Relaxed structures: P21/c Ba2Bi2O5(100) on P-3m1 ZrS2(0001)

1 cell of Ba2Bi2O5(100) on 4 of ZrS2(0001), with [001] along [1-100]; the film is strained by +5.0% and −2.5% in the plane and +0.1% along its normal. The learned potential PET-MAD placed the film on the substrate, for up to three pairs of terminations. DFT then relaxed up to 6 Å on each side of the interface, with the rest of the substrate held and the rest of the film rigid, and the same atoms of each slab alone.

The interface (12 Ba, 12 Bi, 30 O, 32 S and 16 Zr atoms), relaxed in r2SCAN+rVV10:
102
Lattice="0 6.3703 0 -7.3558 0 0 0 0 57.6" pbc="T T F"
S -5.518 1.054 7.253
S -1.84 1.054 7.253
S -3.679 4.239 7.253
S -0.001 4.239 7.253
Zr -5.521 3.173 8.691
Zr -1.843 3.173 8.691
Zr -3.681 6.358 8.691
Zr -0.004 6.358 8.691
S -3.678 2.119 10.125
S 0 2.119 10.125
S -5.517 5.305 10.125
S -1.839 5.305 10.125
S -5.517 1.062 13.047
S -1.839 1.062 13.047
S -3.678 4.247 13.047
S 0 4.247 13.047
Zr -3.678 0 14.488
Zr 0 0 14.488
Zr -5.517 3.185 14.488
Zr -1.839 3.185 14.488
S -3.678 2.123 15.928
S 0 2.123 15.928
S -5.517 5.309 15.928
S -1.839 5.309 15.928
S -5.517 1.062 18.903
S -1.839 1.062 18.903
S -3.678 4.247 18.903
S 0 4.247 18.903
Zr -3.678 0 20.344
Zr 0 0 20.344
Zr -5.517 3.185 20.344
Zr -1.839 3.185 20.344
S -3.678 2.123 21.785
S 0 2.123 21.785
S -5.517 5.309 21.785
S -1.839 5.309 21.785
S -0.014 4.317 24.58
S -5.356 1.015 24.914
S -2.038 1.023 24.927
S -3.693 4.531 24.865
Zr -0.026 0.103 26.021
Zr -5.517 3.245 25.967
Zr -1.867 3.286 25.979
Zr -3.63 0.07 27.056
S -0.032 2.192 27.51
S -3.702 2.52 27.626
S -5.796 5.217 27.637
S -1.531 5.171 27.68
O -3.604 0.117 29.063
Bi -5.865 1.109 30.041
Bi -4.008 4.433 30.019
O -0.129 1.419 31.343
O -4.814 2.523 31.279
O -5.286 5.739 31.275
O -2.478 4.643 31.399
Ba -2.581 0.95 31.608
Ba -0.032 4.082 31.737
Ba -6.269 0.942 33.633
Ba -3.673 4.127 33.665
O -3.762 0.509 33.981
O -6.166 3.704 34.014
O -1.502 2.503 34.099
O -1.058 5.678 34.143
Bi -2.257 0.497 35.385
Bi -0.339 3.665 35.391
O -6.814 1.807 36.283
O -3.133 4.992 36.276
Bi -4.006 3.103 37.166
Bi -5.922 6.308 37.163
O -4.796 1.12 38.487
O -2.447 3.032 38.511
O -5.12 4.287 38.491
O -0.113 6.208 38.515
Ba -7.331 2.683 38.947
Ba -2.592 5.862 38.941
Ba -3.665 2.694 40.83
Ba -6.286 5.878 40.832
O -1.459 1.069 41.278
O -6.142 2.339 41.259
O -1.142 4.266 41.277
O -3.814 5.523 41.256
Bi -0.339 2.247 42.61
Bi -2.257 5.449 42.603
O -6.814 0.389 43.501
O -3.133 3.574 43.495
Bi -4.006 1.685 44.384
Bi -5.922 4.89 44.381
O -4.714 6.06 45.641
O -2.442 1.636 45.73
O -5.157 2.834 45.7
O -0.074 4.879 45.791
Ba -7.331 1.223 46.212
Ba -2.555 4.397 46.16
Ba -3.679 1.274 47.985
Ba -6.14 4.303 48.104
O -6.136 0.679 48.501
O -1.056 2.793 48.47
O -3.688 3.877 48.477
O -1.731 6.027 48.694
Bi -1.998 4.113 49.785
Bi -0.241 0.635 49.941
O -7.242 4.998 50.349

The strained slab of P21/c Ba2Bi2O5(100) alone (12 Ba, 12 Bi and 30 O atoms), relaxed in r2SCAN+rVV10:
54
Lattice="0 6.3703 0 -7.3558 0 0 0 0 34.56" pbc="T T F"
O -3.611 0.422 6.829
Bi -3.95 4.774 7.246
Bi -5.7 1.301 7.39
O -5.437 5.754 8.485
O -0.038 1.538 8.702
O -4.761 2.628 8.7
O -2.486 4.729 8.68
Ba -2.491 1.104 9.073
Ba -0.031 4.14 9.196
Ba -6.263 1.003 10.999
Ba -3.675 4.184 10.977
O -3.777 0.535 11.373
O -6.145 3.759 11.439
O -1.496 2.561 11.458
O -1.067 5.726 11.517
Bi -2.268 0.531 12.776
Bi -0.35 3.7 12.783
O -6.826 1.842 13.674
O -3.144 5.027 13.668
Bi -4.018 3.137 14.557
Bi -5.934 6.342 14.554
O -4.808 1.155 15.878
O -2.459 3.067 15.902
O -5.131 4.322 15.882
O -0.124 6.242 15.906
Ba -7.343 2.717 16.338
Ba -2.604 5.897 16.332
Ba -3.677 2.729 18.221
Ba -6.298 5.913 18.223
O -3.826 5.558 18.647
O -1.471 1.103 18.67
O -6.153 2.374 18.65
O -1.153 4.301 18.668
Bi -0.35 2.282 20.001
Bi -2.268 5.484 19.994
O -6.826 0.424 20.892
O -3.144 3.609 20.886
Bi -4.018 1.719 21.775
Bi -5.934 4.924 21.772
O -4.725 6.095 23.032
O -2.453 1.671 23.121
O -5.168 2.869 23.091
O -0.085 4.914 23.182
Ba -7.342 1.258 23.603
Ba -2.567 4.431 23.551
Ba -3.69 1.308 25.376
Ba -6.151 4.337 25.495
O -6.147 0.714 25.892
O -1.067 2.828 25.861
O -3.699 3.912 25.869
O -1.742 6.062 26.085
Bi -2.01 4.147 27.176
Bi -0.253 0.67 27.332
O -7.254 5.032 27.741
